Relaxed surfaces of MoAs2S (P-1)

Miller indices refer to the conventional cell with roughly a = 6.3 Å, b = 6.3 Å, c = 16.5 Å, alpha = 90.0°, beta = 92.4°, gamma = 90.0°. A slab's termination, or an adsorbate's site, needn't be the most stable one. Unless it was free, the lattice is the bulk crystal's, which may come from another functional.

A (001) slab (16 As, 8 Mo and 8 S atoms), relaxed in r2SCAN with the first 12 atoms held:
32
Lattice="6.3301 0 0 0.002 6.2801 0 0 0 29.152" pbc="T T F"
As 1.24 2.679 12.647
As 5.074 2.688 12.645
As 1.244 4.966 13.637
As 5.078 4.976 13.634
S 3.15 1.343 15.55
S 0.001 1.341 15.565
As 1.554 4.403 16.032
As 4.766 4.402 16.03
Mo 1.581 2.006 17.199
Mo 4.734 1.998 17.176
Mo 3.157 6.04 17.347
Mo 6.325 6.043 17.372
S 1.577 0.921 7.254
S 4.731 0.922 7.253
As 6.317 4.015 7.725
As 3.155 4.008 7.777
Mo 3.153 1.578 8.882
Mo 6.319 1.581 8.863
Mo 1.572 5.657 9.118
Mo 4.737 5.659 9.118
As 1.555 3.257 10.182
As 4.756 3.259 10.178
S 3.153 0.053 10.734
S 6.318 0.053 10.725
As 3.172 3.637 18.517
As 6.301 3.639 18.515
S 1.582 0.436 18.985
S 4.73 0.406 18.989
As 5.999 3.049 20.908
As 3.471 3.055 20.907
As 0.435 5.044 22.087
As 2.7 5.051 22.083

A (001) slab (16 As, 8 Mo and 8 S atoms), relaxed in r2SCAN:
32
Lattice="6.3301 0 0 0.002 6.2801 0 0 0 30.0844" pbc="T T F"
As 1.128 3.751 7.279
As 5.215 3.767 7.276
S 0.011 0.656 9.221
S 3.16 0.674 9.193
As 1.544 3.722 9.696
As 4.798 3.721 9.694
Mo 1.591 1.323 10.85
Mo 4.745 1.316 10.828
Mo 0.005 5.369 11.029
Mo 3.166 5.357 10.984
As 3.19 2.96 12.166
As 6.304 2.958 12.17
S 1.6 6.018 12.641
S 4.735 6.013 12.636
As 3.479 2.391 14.562
As 6.004 2.39 14.568
As 0.321 4.577 15.516
As 2.846 4.577 15.523
S 4.725 0.95 17.443
S 1.59 0.954 17.448
As 0.021 4.009 17.915
As 3.135 4.007 17.918
Mo 3.159 1.61 19.1
Mo 6.32 1.599 19.056
Mo 4.734 5.644 19.234
Mo 1.58 5.652 19.257
As 1.527 3.246 20.39
As 4.781 3.246 20.389
S 3.163 0.013 20.892
S 6.312 0.031 20.864
As 1.11 3.2 22.808
As 5.197 3.217 22.806

A (102) slab (48 As, 24 Mo and 24 S atoms), relaxed in r2SCAN:
96
Lattice="6.3301 0 0 -0.0031 21.153 0 0 0 27.2737" pbc="T T F"
As 3.198 2.181 7.345
As 6.295 2.179 7.343
S 1.587 9.077 7.286
S 4.731 9.069 7.282
S 0.006 19.69 7.261
S 3.149 19.683 7.258
As 1.547 12.715 7.374
As 4.774 12.717 7.376
Mo 4.74 0.14 7.931
Mo 1.585 0.182 7.932
Mo 3.162 10.718 7.962
Mo 6.32 10.679 7.957
As 0.314 5.712 8.194
As 2.841 5.711 8.197
As 1.244 16.338 8.169
As 5.08 16.34 8.164
As 3.473 3.607 9.34
As 6.018 3.608 9.337
As 1.253 14.143 9.361
As 5.071 14.149 9.36
Mo 1.587 9.334 9.702
Mo 4.73 9.312 9.691
Mo 3.155 19.933 9.666
Mo -0.002 19.953 9.677
As 0.023 7.258 10.116
As 3.135 7.255 10.112
As 1.556 17.876 10.086
As 4.769 17.876 10.088
S 1.587 0.462 10.246
S 4.738 0.455 10.251
S 3.166 11.001 10.279
S 6.316 10.98 10.274
S 1.582 4.967 12.216
S 4.732 4.962 12.215
S 0.002 15.589 12.193
S 3.15 15.578 12.187
As 1.552 8.704 12.279
As 4.758 8.702 12.277
As 3.182 19.322 12.251
As 6.295 19.32 12.251
Mo 6.32 6.64 12.714
Mo 3.159 6.658 12.726
Mo 1.583 17.281 12.699
Mo 4.735 17.257 12.691
As 0.313 1.802 13.083
As 2.838 1.804 13.086
As 1.247 12.422 13.065
As 5.074 12.426 13.055
As 1.24 10.215 14.218
As 5.067 10.22 14.209
As 3.476 20.837 14.187
As 6.001 20.839 14.19
Mo 3.155 15.983 14.548
Mo 1.579 5.384 14.583
Mo 4.731 5.36 14.575
Mo 6.324 16.001 14.559
As 0.019 3.321 15.023
As 3.132 3.32 15.022
As 1.556 13.939 14.996
As 4.762 13.937 14.994
S 3.164 7.064 15.086
S 6.312 7.052 15.081
S 1.582 17.679 15.059
S 4.732 17.674 15.057
S 1.579 1.033 17.023
S 4.73 1.026 17.028
S 3.148 11.64 16.994
S -0.002 11.661 16.999
As 1.545 4.765 17.185
As 4.758 4.765 17.188
As 3.179 15.386 17.161
As 6.291 15.383 17.158
Mo 3.159 2.708 17.608
Mo 6.316 2.688 17.597
Mo 1.584 13.329 17.582
Mo 4.727 13.307 17.572
As 1.243 8.492 17.914
As 5.061 8.498 17.912
As 0.296 19.033 17.936
As 2.841 19.034 17.934
As 1.234 6.301 19.11
As 5.07 6.303 19.105
As 3.473 16.931 19.077
As 6 16.929 19.079
Mo 1.577 1.348 19.342
Mo 4.733 1.306 19.341
Mo 3.152 11.923 19.312
Mo 6.324 11.962 19.317
As 1.54 9.924 19.898
As 4.767 9.926 19.9
As 0.019 20.462 19.93
As 3.116 20.46 19.928
S 3.165 2.958 20.016
S 6.308 2.952 20.012
S 1.583 13.572 19.992
S 4.727 13.564 19.987
